Relaxed structures: R-3 Ba2BiSbO6(11-20) on I-42d CuInS2(101)

2 cells of Ba2BiSbO6(11-20) on 3 of CuInS2(101), with [1-100] along [1-3-1]; the film is strained by +3.0% and −3.5% in the plane and +0.1% along its normal. The learned potential PET-MAD placed the film on the substrate, for up to three pairs of terminations. DFT then relaxed up to 6 Å on each side of the interface, with the rest of the substrate held and the rest of the film rigid, and the same atoms of each slab alone.

The interface (24 Ba, 12 Bi, 30 Cu, 30 In, 72 O, 60 S and 12 Sb atoms), relaxed in r2SCAN+rVV10:
240
Lattice="8.2456 6.1944 0 -8.2456 6.1944 0 0 0 56" pbc="T T F"
S 1.465 2.058 6.803
S -1.284 8.253 6.803
S 4.213 8.253 6.803
Cu -0.006 0.662 7.44
Cu -2.754 6.857 7.44
Cu 2.743 6.857 7.44
Cu 0.31 3.42 8.091
Cu -2.439 9.614 8.091
Cu 3.059 9.614 8.091
S -4.255 5.568 8.27
S 1.242 5.568 8.27
S 6.739 5.568 8.27
In -5.601 7.635 8.851
In -0.104 7.635 8.851
In 5.393 7.635 8.851
S -1.273 3.237 9.634
S 4.224 3.237 9.634
S 1.476 9.432 9.634
In -2.747 5.154 10.219
In 2.75 5.154 10.219
In 0.001 11.348 10.219
S -6.851 7.053 10.958
S -1.354 7.053 10.958
S 4.143 7.053 10.958
Cu 0.013 2.629 11.441
Cu -2.736 8.823 11.441
Cu 2.762 8.823 11.441
S -4.282 4.486 12.053
S 1.215 4.486 12.053
S -1.534 10.68 12.053
Cu -5.497 6.339 12.668
Cu 0 6.339 12.668
Cu 5.497 6.339 12.668
S -1.374 1.927 13.141
S -4.123 8.122 13.141
S 1.374 8.122 13.141
In -2.748 3.852 13.9
In 2.748 3.852 13.9
In 0 10.046 13.9
S -6.712 5.705 14.516
S -1.215 5.705 14.516
S 4.282 5.705 14.516
In 0 1.364 15.132
In -2.748 7.559 15.132
In 2.748 7.559 15.132
S -4.123 3.289 15.89
S 1.374 3.289 15.89
S -1.374 9.483 15.89
Cu -5.497 5.071 16.363
Cu 0 5.071 16.363
Cu 5.497 5.071 16.363
S -4.282 6.925 16.979
S 1.215 6.925 16.979
S 6.712 6.925 16.979
Cu -2.748 2.584 17.595
Cu 2.748 2.584 17.595
Cu 0 8.778 17.595
S -1.374 4.367 18.067
S 4.123 4.367 18.067
S 1.374 10.561 18.067
In 0 0.097 18.826
In -2.748 6.291 18.826
In 2.749 6.291 18.826
S 1.534 1.95 19.442
S -1.215 8.144 19.442
S 4.282 8.144 19.442
In 0 3.803 20.058
In -2.748 9.998 20.058
In 2.748 9.998 20.058
S -4.123 5.728 20.817
S 1.374 5.728 20.817
S 6.871 5.728 20.817
Cu -5.497 7.51 21.289
Cu 0 7.51 21.289
Cu 5.497 7.51 21.289
S -1.534 3.17 21.905
S 3.963 3.17 21.905
S 1.215 9.364 21.905
Cu -2.748 5.023 22.521
Cu 2.748 5.023 22.521
Cu 0 11.217 22.521
S -6.871 6.806 22.994
S -1.374 6.806 22.994
S 4.123 6.806 22.994
In 0 2.536 23.753
In -2.748 8.73 23.753
In 2.748 8.73 23.753
S -3.963 4.389 24.368
S 1.534 4.389 24.368
S -1.215 10.584 24.368
In -5.497 6.243 24.984
In 0 6.243 24.984
In 5.497 6.243 24.984
S -1.359 1.948 25.724
S -4.135 8.188 25.738
S 1.376 8.167 25.763
Cu -2.765 3.707 26.229
Cu 0.021 9.963 26.215
Cu 2.681 3.739 26.269
S -1.498 5.544 26.823
S -6.978 5.602 26.846
S 3.875 5.646 26.778
Cu -2.624 7.481 27.302
Cu -0.053 1.206 27.444
Cu 2.64 7.462 27.591
S -1.406 9.329 27.914
S 1.252 3.041 27.956
S 4.26 9.064 27.99
In -5.209 4.928 28.461
In 5.433 5.058 28.601
In 0.02 5.093 28.755
S -3.73 6.775 29.175
S 7.047 6.759 29.3
S 1.326 7.042 29.435
In 2.919 2.339 29.624
In -0.178 9.071 30.036
In -2.755 2.277 30.182
S 3.765 4.551 30.359
S 1.773 10.636 30.497
S -1.628 4.532 30.684
O 3.896 7.917 31.478
O -5.6 7.733 31.569
O -1.073 10.604 31.556
O -0.915 7.944 31.725
O -1.576 1.769 32.108
Ba -7.669 6.492 32.499
Ba -3.373 6.46 32.632
Ba 0.949 6.313 32.688
O 0.664 3.533 32.782
Bi 3.06 9.334 32.759
Bi 2.815 3.194 32.895
Ba 5.017 6.056 32.872
Sb -1.268 3.439 33.039
Sb -1.261 9.387 33.022
O -3.245 3.808 33.281
O -3.109 9.099 33.381
O -1.104 5.215 33.946
O -1.027 10.927 34.253
O 2.662 7.904 34.404
O -0.454 8.218 34.357
O -5.513 5.159 34.528
O -5.779 8.011 34.493
O 2.895 5.106 34.583
O -1.114 2.48 34.739
O -3.405 6.802 35.502
O 4.887 6.758 35.608
Sb -5.322 6.592 35.874
Bi -1.17 6.595 35.861
Sb 2.957 6.58 35.907
Bi 7.079 6.674 35.944
Ba 0.958 9.788 35.948
Ba -3.316 3.518 35.97
Ba 0.935 3.568 35.958
Ba -3.279 9.673 36.014
O 1.029 6.393 36.258
O -7.226 6.463 36.337
O -5.186 8.099 37.248
O 3.06 8.099 37.248
O -4.966 5.25 37.385
O 3.28 5.25 37.385
O -1.489 4.845 37.478
O -1.488 11.04 37.478
O -1.273 1.996 37.615
O -1.273 8.191 37.615
O 0.752 3.679 38.617
O 0.752 9.873 38.617
Sb -1.167 3.499 38.95
Bi 2.956 3.499 38.95
Ba -3.222 6.61 38.947
Ba 5.024 6.61 38.947
Sb -1.167 9.694 38.95
Bi 2.956 9.693 38.95
Ba -7.357 6.578 38.954
Ba 0.889 6.578 38.954
O -3.086 3.324 39.28
O -3.086 9.518 39.28
O -1.063 5.002 40.283
O -1.063 11.196 40.283
O -0.843 2.153 40.42
O -0.843 8.347 40.42
O -5.611 7.942 40.513
O 2.634 7.942 40.513
O -5.396 5.093 40.65
O 2.849 5.093 40.65
O -3.371 6.776 41.651
O 4.875 6.776 41.651
Ba -3.234 3.481 41.988
Ba 0.901 3.513 41.982
Sb -5.29 6.596 41.984
Bi -1.167 6.596 41.985
Sb 2.956 6.596 41.984
Bi 7.079 6.596 41.985
Ba -3.234 9.676 41.988
Ba 0.901 9.707 41.982
O -7.209 6.421 42.315
O 1.037 6.421 42.315
O -5.186 8.099 43.317
O 3.06 8.099 43.317
O -1.489 4.845 43.548
O -4.966 5.25 43.455
O 3.28 5.25 43.455
O -1.488 11.04 43.548
O -1.273 1.996 43.685
O -1.273 8.191 43.685
O 0.733 3.652 44.723
O 0.733 9.846 44.723
Sb -1.194 3.506 45.043
Bi 2.955 3.609 44.996
Ba -7.473 6.629 45.046
Ba 0.773 6.629 45.046
Ba -3.112 6.658 45.029
Ba 5.134 6.658 45.029
Sb -1.194 9.7 45.043
Bi 2.955 9.803 44.996
O -3.125 3.31 45.3
O -3.125 9.505 45.3
O -5.298 5.639 46.269
O 2.948 5.639 46.269
O -0.916 1.986 46.41
O -1.131 4.923 46.401
O -0.916 8.18 46.41
O -1.131 11.118 46.401
O 2.746 2.398 47.217
O 2.746 8.593 47.217
O -3.367 7.126 47.76
O 4.878 7.126 47.76
Sb -5.293 6.745 47.886
Sb 2.953 6.745 47.886
Ba -3.228 3.828 48.036
Ba 5.018 3.828 48.036
O -7.245 6.707 48.032
O 1.001 6.707 48.032
Ba 0.843 3.956 48.152
Ba 0.843 10.15 48.152
Bi -1.174 0.967 48.337
Bi -1.174 7.161 48.337
O -5.121 5.304 49.116
O 3.125 5.304 49.116
O -1.172 2.805 49.208
O -1.172 8.999 49.208

The strained slab of R-3 Ba2BiSbO6(11-20) alone (24 Ba, 12 Bi, 72 O and 12 Sb atoms), relaxed in r2SCAN+rVV10:
120
Lattice="8.2456 6.1944 0 -8.2456 6.1944 0 0 0 30.72" pbc="T T F"
O -5.25 7.252 6.64
O 2.996 7.253 6.64
O -1.279 4.752 6.699
O -1.279 10.946 6.699
Bi 2.991 2.904 7.487
Bi 2.991 9.099 7.487
Ba -7.276 6.122 7.696
Ba 0.97 6.122 7.696
O 0.821 3.365 7.85
Ba -3.194 6.218 7.796
Ba 5.052 6.218 7.796
O 0.821 9.559 7.848
Sb -1.135 3.337 7.951
Sb -1.134 9.53 7.951
O -3.072 3.036 8.083
O -3.071 9.229 8.083
O -0.969 1.477 8.577
O -0.97 7.671 8.578
O -5.292 5.154 9.433
O 2.955 5.155 9.433
O -5.475 8.094 9.416
O 2.771 8.094 9.416
O -1.118 4.461 9.559
O -1.118 10.655 9.559
O -3.292 6.753 10.541
O 4.954 6.754 10.542
Ba -3.311 3.417 10.798
Ba 1.062 3.45 10.777
Bi -1.136 6.457 10.844
Bi 7.11 6.457 10.844
Sb -5.226 6.574 10.787
Sb 3.02 6.574 10.787
Ba -3.311 9.611 10.797
Ba 1.062 9.644 10.777
O -7.156 6.446 11.086
O 1.09 6.446 11.085
O -5.152 8.085 12.14
O 3.093 8.085 12.14
O -4.932 5.236 12.278
O 3.313 5.236 12.278
O -1.455 4.831 12.371
O -1.455 11.026 12.371
O -1.24 1.982 12.508
O -1.24 8.177 12.508
O 0.786 3.665 13.509
O 0.786 9.859 13.509
Sb -1.133 3.485 13.842
Bi 2.99 3.485 13.842
Ba -7.323 6.564 13.846
Ba -3.188 6.596 13.839
Ba 0.923 6.564 13.846
Ba 5.058 6.596 13.839
Sb -1.133 9.68 13.842
Bi 2.99 9.679 13.842
O -3.052 3.31 14.172
O -3.052 9.504 14.172
O -1.029 4.988 15.175
O -1.029 11.182 15.175
O -0.809 2.139 15.312
O -0.809 8.334 15.312
O -5.577 7.928 15.405
O 2.668 7.928 15.405
O -5.362 5.08 15.543
O 2.883 5.08 15.543
O -3.337 6.762 16.544
O 4.909 6.762 16.544
Ba -3.2 3.467 16.881
Ba 0.935 3.499 16.874
Sb -5.256 6.582 16.877
Bi -1.133 6.582 16.877
Sb 2.99 6.582 16.877
Bi 7.113 6.582 16.877
Ba -3.2 9.662 16.881
Ba 0.935 9.693 16.874
O -7.175 6.407 17.207
O 1.071 6.407 17.207
O -5.152 8.085 18.21
O 3.093 8.085 18.21
O -4.932 5.236 18.347
O 3.313 5.236 18.347
O -1.455 4.831 18.44
O -1.455 11.026 18.44
O -1.24 1.982 18.577
O -1.24 8.177 18.577
O 0.767 3.638 19.615
O 0.767 9.832 19.615
Sb -1.16 3.492 19.935
Bi 2.989 3.595 19.888
Ba -7.439 6.615 19.939
Ba -3.078 6.644 19.921
Ba 0.807 6.615 19.939
Ba 5.167 6.644 19.921
Sb -1.16 9.686 19.935
Bi 2.989 9.79 19.888
O -3.091 3.296 20.192
O -3.091 9.491 20.192
O -5.264 5.625 21.162
O 2.982 5.625 21.162
O -0.882 1.972 21.302
O -1.098 4.909 21.293
O -0.882 8.166 21.302
O -1.098 11.104 21.293
O 2.78 2.385 22.109
O 2.779 8.579 22.109
O -3.333 7.112 22.653
O 4.912 7.112 22.653
Sb -5.259 6.731 22.778
Sb 2.987 6.731 22.778
Ba -3.194 3.814 22.928
Ba 5.052 3.814 22.928
O -7.211 6.693 22.925
O 1.035 6.693 22.925
Ba 0.877 3.942 23.045
Ba 0.877 10.136 23.045
Bi -1.141 0.953 23.23
Bi -1.141 7.147 23.23
O -5.087 5.29 24.008
O 3.158 5.29 24.008
O -1.138 2.791 24.1
O -1.138 8.985 24.1

The interface (24 Ba, 12 Bi, 30 Cu, 30 In, 72 O, 60 S and 12 Sb atoms), relaxed in r2SCAN+rVV10:
240
Lattice="8.2456 6.1944 0 -8.2456 6.1944 0 0 0 56" pbc="T T F"
S 1.465 2.058 6.825
S -1.284 8.253 6.825
S 4.213 8.253 6.825
Cu -0.006 0.662 7.462
Cu -2.754 6.857 7.462
Cu 2.743 6.857 7.462
Cu 0.31 3.42 8.113
Cu -2.439 9.614 8.113
Cu 3.059 9.614 8.113
S -4.255 5.568 8.292
S 1.242 5.568 8.292
S 6.739 5.568 8.292
In -5.601 7.635 8.873
In -0.104 7.635 8.873
In 5.393 7.635 8.873
S -1.273 3.237 9.657
S 4.224 3.237 9.657
S 1.476 9.432 9.657
In -2.747 5.154 10.241
In 2.75 5.154 10.241
In 0.001 11.348 10.241
S -6.851 7.053 10.98
S -1.354 7.053 10.98
S 4.143 7.053 10.98
Cu 0.013 2.629 11.463
Cu -2.736 8.823 11.463
Cu 2.762 8.823 11.463
S -4.282 4.486 12.075
S 1.215 4.486 12.075
S -1.534 10.68 12.075
Cu -5.497 6.339 12.691
Cu 0 6.339 12.691
Cu 5.497 6.339 12.691
S -1.374 1.927 13.163
S -4.123 8.122 13.163
S 1.374 8.122 13.163
In -2.748 3.852 13.922
In 2.748 3.852 13.922
In 0 10.046 13.922
S -6.712 5.705 14.538
S -1.215 5.705 14.538
S 4.282 5.705 14.538
In 0 1.364 15.154
In -2.748 7.559 15.154
In 2.748 7.559 15.154
S -4.123 3.289 15.912
S 1.374 3.289 15.912
S -1.374 9.483 15.912
Cu -5.497 5.071 16.385
Cu 0 5.071 16.385
Cu 5.497 5.071 16.385
S -4.282 6.925 17.001
S 1.215 6.925 17.001
S 6.712 6.925 17.001
Cu -2.748 2.584 17.617
Cu 2.748 2.584 17.617
Cu 0 8.778 17.617
S -1.374 4.367 18.09
S 4.123 4.367 18.09
S 1.374 10.561 18.09
In 0 0.097 18.848
In -2.748 6.291 18.848
In 2.749 6.291 18.848
S 1.534 1.95 19.464
S -1.215 8.144 19.464
S 4.282 8.144 19.464
In 0 3.803 20.08
In -2.748 9.998 20.08
In 2.748 9.998 20.08
S -4.123 5.728 20.839
S 1.374 5.728 20.839
S 6.871 5.728 20.839
Cu -5.497 7.51 21.312
Cu 0 7.51 21.312
Cu 5.497 7.51 21.312
S -1.534 3.17 21.927
S 3.963 3.17 21.927
S 1.215 9.364 21.927
Cu -2.748 5.023 22.543
Cu 2.748 5.023 22.543
Cu 0 11.217 22.543
S -6.871 6.806 23.016
S -1.374 6.806 23.016
S 4.123 6.806 23.016
In 0 2.536 23.775
In -2.748 8.73 23.775
In 2.748 8.73 23.775
S -3.963 4.389 24.39
S 1.534 4.389 24.39
S -1.215 10.584 24.39
In -5.497 6.243 25.006
In 0 6.243 25.006
In 5.497 6.243 25.006
S -4.142 8.173 25.729
S -1.391 1.985 25.774
S 1.336 8.2 25.752
Cu -2.779 3.75 26.253
Cu 2.696 3.724 26.272
Cu -0.06 9.968 26.297
S -7.078 5.648 26.833
S -1.499 5.575 26.829
S 3.933 5.59 26.824
Cu -2.767 7.399 27.366
Cu 2.771 7.485 27.384
Cu -0.111 1.239 27.551
S -1.522 9.249 27.947
S 4.007 9.348 27.924
S 1.416 2.927 28.02
In 0.162 4.984 28.577
In 5.503 5.119 28.691
In -5.591 5.067 28.761
S -3.866 6.769 29.242
S 1.645 6.822 29.264
S 6.812 7.027 29.385
In 0.044 8.573 29.74
In 3.006 2.477 29.891
In -2.924 2.794 29.958
S 0.889 10.787 30.397
S -1.231 4.531 30.525
S 3.837 4.713 30.662
O -4.219 4.713 31.733
O -0.377 7.82 31.678
O 4.422 8.198 31.678
O -4.861 8.094 31.9
O 0.052 1.389 32.028
Ba 6.032 6.313 32.632
Ba -2.532 6.584 32.601
Ba 1.692 6.481 32.825
Bi -0.24 3.15 32.95
O -2.517 9.465 32.933
Sb -4.356 3.341 33.039
Ba -6.355 6.224 32.976
Bi -0.296 9.511 32.984
Sb 3.776 3.434 33.055
O 1.792 3.833 33.173
O 2.039 9.166 33.386
O 3.985 5.111 34.074
O 4.641 8.233 34.313
O -4.13 4.744 34.445
O -0.612 5.483 34.48
O -4.484 8.472 34.614
O -0.551 11.56 34.554
O -0.368 8.353 34.752
O -0.254 2.107 34.873
O 1.692 6.583 35.609
O -6.533 6.404 35.717
Sb -0.219 0.453 36.02
Ba 1.798 3.623 36.041
Sb -0.24 6.681 35.981
Bi 3.949 6.735 35.957
Ba -2.321 9.798 36.007
Ba -2.215 3.63 36.052
Bi -4.35 6.683 36.055
Ba 1.789 9.764 36.072
O 6.102 6.779 36.425
O -2.14 6.922 36.403
O -0.099 5.125 37.345
O -0.099 11.319 37.345
O 0.122 1.779 37.483
O 0.122 7.974 37.483
O -4.647 8.379 37.576
O 3.599 8.379 37.576
O -4.431 5.033 37.713
O 3.814 5.033 37.713
O -2.406 3.351 38.714
O -2.406 9.545 38.714
Sb -4.325 3.53 39.047
Bi -0.202 3.531 39.047
Sb 3.921 3.53 39.047
Ba -6.38 6.614 39.045
Ba 1.866 6.614 39.045
Bi -0.202 9.725 39.047
Ba -2.269 6.646 39.051
Ba 5.976 6.646 39.051
O 2.001 3.706 39.377
O 2.001 9.9 39.377
O -4.221 8.222 40.38
O 4.024 8.222 40.38
O -4.001 4.877 40.518
O 4.244 4.877 40.518
O -0.524 5.282 40.611
O -0.524 11.476 40.611
O -0.309 1.936 40.748
O -0.309 8.131 40.748
O -6.529 6.448 41.749
O 1.717 6.448 41.749
Sb -0.202 0.433 42.082
Ba -2.257 3.517 42.08
Ba 1.854 3.549 42.086
Bi -4.325 6.628 42.082
Sb -0.202 6.628 42.082
Bi 3.921 6.628 42.082
Ba -2.257 9.711 42.08
Ba 1.854 9.743 42.086
O -2.121 6.803 42.412
O 6.124 6.803 42.412
O -0.099 5.125 43.415
O -0.099 11.319 43.415
O 0.122 1.779 43.552
O 0.122 7.974 43.552
O -4.647 8.379 43.645
O 3.599 8.379 43.645
O -4.431 5.033 43.782
O 3.814 5.033 43.782
O -2.416 3.272 44.807
O -2.416 9.466 44.807
Sb -4.332 3.517 45.143
Sb 3.913 3.517 45.143
Bi -0.194 3.561 45.097
Ba -6.312 6.615 45.101
Ba -2.428 6.637 45.115
Ba 1.934 6.615 45.101
Ba 5.818 6.637 45.115
Bi -0.194 9.755 45.097
O 1.983 3.729 45.401
O 1.983 9.923 45.401
O -0.354 5.625 46.342
O -0.353 11.819 46.342
O -4.332 8.076 46.401
O 3.913 8.076 46.401
O -4.025 4.816 46.578
O 4.22 4.816 46.578
O -0.113 2.397 47.292
O -0.113 8.592 47.292
O -6.49 6.735 47.858
O 1.755 6.735 47.858
Sb -0.204 0.532 47.951
Sb -0.204 6.726 47.951
O -2.118 7.075 48.072
O 6.128 7.075 48.072
Ba 1.914 3.936 48.16
Ba 1.914 10.13 48.16
Ba -2.228 3.825 48.256
Ba -2.228 10.02 48.256
Bi -4.315 7.131 48.393
Bi 3.931 7.131 48.393
O -0.217 5.295 49.207
O -0.217 11.489 49.207
O -4.359 8.968 49.258
O 3.887 8.968 49.258

The strained slab of R-3 Ba2BiSbO6(11-20) alone (24 Ba, 12 Bi, 72 O and 12 Sb atoms), relaxed in r2SCAN+rVV10:
120
Lattice="8.2456 6.1944 0 -8.2456 6.1944 0 0 0 30.72" pbc="T T F"
O -0.244 1.173 6.679
O -4.364 4.837 6.723
O 3.882 4.838 6.723
O -0.246 7.368 6.679
Bi -0.283 3.014 7.532
Bi -0.284 9.208 7.532
Ba -2.373 6.325 7.709
Ba 5.874 6.326 7.709
Ba -6.513 6.21 7.771
Ba 1.733 6.212 7.771
O -2.475 3.077 7.902
O -2.475 9.272 7.903
Sb -4.393 3.424 7.989
Sb 3.853 3.425 7.989
O 1.894 3.433 8.066
O 1.894 9.624 8.065
O -4.5 7.756 8.636
O 3.747 7.756 8.639
O -0.543 5.312 9.352
O -0.542 11.507 9.352
O -0.262 2.051 9.508
O -0.262 8.245 9.508
O -4.252 4.541 9.59
O 3.994 4.541 9.59
O -6.572 6.424 10.542
O 1.673 6.424 10.542
Sb -0.259 0.425 10.785
Ba -2.17 3.494 10.808
Ba 1.706 3.521 10.816
Bi -4.408 6.572 10.842
Sb -0.26 6.62 10.785
Bi 3.838 6.572 10.842
Ba -2.17 9.689 10.808
Ba 1.706 9.715 10.816
O -2.179 6.852 11.093
O 6.067 6.851 11.093
O -0.171 5.108 12.141
O -0.171 11.302 12.141
O 0.049 1.762 12.278
O 0.049 7.957 12.278
O -4.719 8.362 12.372
O 3.527 8.362 12.372
O -4.503 5.016 12.509
O 3.742 5.016 12.509
O -2.478 3.334 13.51
O -2.478 9.528 13.51
Sb -4.397 3.513 13.843
Bi -0.274 3.514 13.843
Sb 3.849 3.513 13.843
Ba -6.452 6.597 13.84
Ba -2.341 6.629 13.847
Ba 1.794 6.597 13.84
Ba 5.904 6.629 13.847
Bi -0.274 9.708 13.843
O 1.929 3.689 14.173
O 1.929 9.883 14.173
O -4.293 8.205 15.176
O 3.952 8.205 15.176
O -4.073 4.859 15.313
O 4.172 4.859 15.313
O -0.596 5.264 15.406
O -0.596 11.459 15.406
O -0.381 1.919 15.543
O -0.381 8.114 15.543
O -6.601 6.431 16.545
O 1.645 6.431 16.545
Sb -0.274 0.416 16.878
Ba -2.329 3.5 16.875
Ba 1.782 3.531 16.881
Bi -4.397 6.611 16.878
Sb -0.274 6.611 16.878
Bi 3.849 6.611 16.878
Ba -2.329 9.694 16.875
Ba 1.782 9.726 16.881
O -2.193 6.786 17.208
O 6.052 6.786 17.208
O -0.171 5.108 18.21
O -0.171 11.302 18.21
O 0.049 1.762 18.348
O 0.049 7.957 18.348
O -4.719 8.362 18.441
O 3.527 8.362 18.441
O -4.503 5.016 18.578
O 3.742 5.016 18.578
O -2.488 3.255 19.603
O -2.488 9.449 19.603
Sb -4.404 3.5 19.939
Bi -0.266 3.544 19.893
Sb 3.841 3.5 19.939
Ba -6.384 6.598 19.897
Ba -2.5 6.62 19.911
Ba 1.862 6.598 19.897
Ba 5.746 6.62 19.911
Bi -0.266 9.738 19.893
O 1.911 3.712 20.196
O 1.911 9.906 20.196
O -0.426 5.607 21.138
O -0.425 11.802 21.138
O -4.404 8.059 21.197
O 3.841 8.059 21.197
O -4.097 4.798 21.373
O 4.148 4.798 21.373
O -0.185 2.38 22.087
O -0.185 8.575 22.087
Sb -0.276 0.515 22.747
O -6.562 6.718 22.653
Sb -0.276 6.709 22.747
O 1.683 6.718 22.653
O -2.19 7.058 22.867
O 6.055 7.058 22.867
Ba 1.842 3.919 22.955
Ba 1.842 10.113 22.955
Ba -2.3 3.808 23.052
Ba -2.3 10.002 23.052
Bi -4.387 7.114 23.189
Bi 3.859 7.114 23.189
O -0.289 5.278 24.002
O -0.289 11.472 24.002
O -4.431 8.951 24.054
O 3.815 8.951 24.054

The interface (24 Ba, 12 Bi, 30 Cu, 30 In, 72 O, 60 S and 12 Sb atoms), relaxed in r2SCAN+rVV10:
240
Lattice="8.2456 6.1944 0 -8.2456 6.1944 0 0 0 56" pbc="T T F"
S -4.144 5.666 6.747
S 1.353 5.666 6.747
S 6.85 5.666 6.747
S -1.138 3.288 7.948
S 4.359 3.288 7.948
S 1.611 9.483 7.948
In -5.107 7.411 8.031
In 0.39 7.411 8.031
In 5.887 7.411 8.031
In -2.731 5.019 8.612
In 2.766 5.019 8.612
In 0.017 11.214 8.612
S -6.98 7.021 9.529
S -1.483 7.021 9.529
S 4.014 7.021 9.529
Cu -0.102 2.672 9.887
Cu -2.851 8.867 9.887
Cu 2.646 8.867 9.887
S -4.26 4.461 10.531
S 1.237 4.461 10.531
S -1.512 10.655 10.531
Cu -5.479 6.309 11.133
Cu 0.018 6.309 11.133
Cu 5.515 6.309 11.133
S -1.388 1.922 11.643
S -4.137 8.117 11.643
S 1.36 8.117 11.643
In -2.748 3.852 12.391
In 2.748 3.852 12.391
In 0 10.046 12.391
S -6.712 5.705 13.007
S -1.215 5.705 13.007
S 4.282 5.705 13.007
In 0 1.364 13.623
In -2.748 7.559 13.623
In 2.748 7.559 13.623
S -4.123 3.289 14.381
S 1.374 3.289 14.381
S -1.374 9.483 14.381
Cu -5.497 5.071 14.854
Cu 0 5.071 14.854
Cu 5.497 5.071 14.854
S -4.282 6.925 15.47
S 1.215 6.925 15.47
S 6.712 6.925 15.47
Cu -2.748 2.584 16.086
Cu 2.748 2.584 16.086
Cu 0 8.778 16.086
S -1.374 4.367 16.559
S 4.123 4.367 16.559
S 1.374 10.561 16.559
In 0 0.097 17.317
In -2.748 6.291 17.317
In 2.749 6.291 17.317
S 1.534 1.95 17.933
S -1.215 8.144 17.933
S 4.282 8.144 17.933
In 0 3.803 18.549
In -2.748 9.998 18.549
In 2.748 9.998 18.549
S -4.123 5.728 19.308
S 1.374 5.728 19.308
S 6.871 5.728 19.308
Cu -5.497 7.51 19.78
Cu 0 7.51 19.78
Cu 5.497 7.51 19.78
S -1.534 3.17 20.396
S 3.963 3.17 20.396
S 1.215 9.364 20.396
Cu -2.748 5.023 21.012
Cu 2.748 5.023 21.012
Cu 0 11.217 21.012
S -6.871 6.806 21.485
S -1.374 6.806 21.485
S 4.123 6.806 21.485
In 0 2.536 22.244
In -2.748 8.73 22.244
In 2.748 8.73 22.244
S -3.963 4.389 22.859
S 1.534 4.389 22.859
S -1.215 10.584 22.859
In -5.497 6.243 23.475
In 0 6.243 23.475
In 5.497 6.243 23.475
S -1.374 1.972 24.234
S -4.123 8.167 24.234
S 1.374 8.167 24.234
Cu -2.748 3.755 24.707
Cu 2.748 3.755 24.707
Cu 0 9.95 24.707
S -7.031 5.609 25.323
S -1.534 5.609 25.323
S 3.963 5.609 25.323
Cu 0.043 1.294 25.916
Cu -2.728 7.475 25.926
Cu 2.703 7.426 25.98
S 3.999 9.301 26.285
S 1.412 3.072 26.397
S -1.279 9.157 26.49
In 5.528 4.874 27.125
In 0.13 5.065 27.095
In -5.628 4.918 27.259
S 6.898 6.874 27.645
S -4.069 6.823 27.696
S 1.624 6.884 27.959
In -2.844 2.54 28.225
In 2.811 2.588 28.4
In -0.097 8.589 28.692
S -1.43 4.453 28.885
Cu 0.224 0.346 29.132
S 4.386 4.341 29.273
S 1.142 10.719 29.27
Cu -2.805 6.189 29.36
Cu 2.636 6.754 29.908
S 3.952 8.819 30.142
S 1.367 1.893 30.211
Cu -0.275 3.258 30.259
Cu -2.265 9.444 30.302
Cu -4.972 4.725 30.379
S -1.348 7.361 30.582
O -5.084 5.958 31.834
O 2.878 6.254 31.762
O -1.275 10.049 31.943
O -1.038 3.534 32.047
Bi -5.272 7.899 32.685
Bi 2.987 8.113 32.807
Ba 0.876 11.241 32.928
Ba 4.885 5.073 33.005
Ba 0.882 5.208 32.976
O 0.773 8.301 32.989
Ba -3.12 4.969 33.071
Sb -1.174 8.419 33.066
O -3.123 8.431 33.235
O 0.805 1.7 33.275
Sb -1.098 2.088 33.313
O 5.201 8.325 33.367
O 6.992 6.427 33.923
O -1.159 6.652 34
O 2.687 4.017 34.549
O 2.755 10.158 34.569
O -5.184 6.86 34.662
O 2.923 6.882 34.677
O -1.016 9.536 34.71
O -0.969 3.245 34.858
O 4.912 5.13 35.748
O -3.3 5.098 35.804
Ba 1.134 2.167 36.029
Sb -5.237 5.296 35.995
Sb 2.985 5.308 36.008
Ba -3.255 8.406 35.973
Ba 1.016 8.389 35.984
Bi -1.158 11.448 36.032
Bi -1.138 5.28 36.103
Ba 4.958 8.405 36.078
O -7.16 5.524 36.264
O 1.075 5.547 36.338
O 3.081 3.797 37.357
O 3.081 9.992 37.357
O -4.945 6.646 37.494
O 3.301 6.646 37.494
O -1.468 7.051 37.587
O 6.778 7.051 37.587
O -1.252 3.705 37.724
O -1.252 9.9 37.724
O 0.773 2.023 38.726
O 0.773 8.217 38.726
Sb -1.146 2.203 39.059
Ba -3.201 5.286 39.056
Ba 0.91 5.318 39.062
Ba 5.045 5.286 39.056
Bi -5.269 8.398 39.059
Sb -1.146 8.397 39.059
Bi 2.977 8.398 39.059
Ba 0.91 11.512 39.062
O -3.065 2.378 39.389
O -3.065 8.572 39.389
O -1.042 6.894 40.391
O 7.203 6.894 40.391
O -0.822 3.549 40.529
O -0.822 9.743 40.529
O 2.655 3.954 40.622
O 2.655 10.148 40.622
O -5.375 6.803 40.759
O 2.87 6.803 40.759
O -3.35 5.12 41.76
O 4.896 5.12 41.76
Ba 0.922 2.189 42.091
Sb -5.269 5.3 42.093
Bi -1.146 5.3 42.093
Sb 2.977 5.3 42.093
Ba -3.213 8.415 42.097
Ba 0.922 8.384 42.091
Ba 5.033 8.415 42.097
Bi -1.146 11.495 42.093
O -7.188 5.475 42.423
O 1.058 5.475 42.423
O 3.081 3.797 43.426
O 3.081 9.992 43.426
O -4.945 6.646 43.564
O 3.301 6.646 43.564
O -1.468 7.051 43.657
O 6.778 7.051 43.657
O -1.252 3.705 43.794
O -1.252 9.9 43.794
O 0.763 1.944 44.818
O 0.763 8.138 44.818
Ba -3.133 5.287 45.112
Ba 0.751 5.309 45.126
Ba 5.113 5.287 45.112
Bi -5.26 8.427 45.108
Bi 2.985 8.427 45.108
Ba 0.751 11.504 45.126
Sb -1.153 2.189 45.154
Sb -1.153 8.383 45.154
O -3.084 2.401 45.412
O -3.084 8.595 45.412
O -5.42 4.297 46.353
O 2.825 4.297 46.353
O -1.153 6.748 46.413
O 7.092 6.748 46.413
O -0.846 3.487 46.589
O -0.846 9.682 46.589
O -5.18 7.264 47.303
O 3.066 7.264 47.303
O -3.311 5.407 47.869
O 4.934 5.407 47.869
Sb -5.27 5.398 47.962
Sb 2.975 5.398 47.962
O -7.185 5.747 48.083
O 1.061 5.747 48.083
Ba -3.152 2.608 48.171
Ba -3.152 8.803 48.171
Ba 0.951 2.497 48.267
Ba 0.951 8.692 48.267
Bi -1.136 5.803 48.404
Bi 7.11 5.803 48.404
O 2.962 3.967 49.218
O 2.962 10.161 49.218
O -1.18 1.446 49.27
O -1.18 7.64 49.27
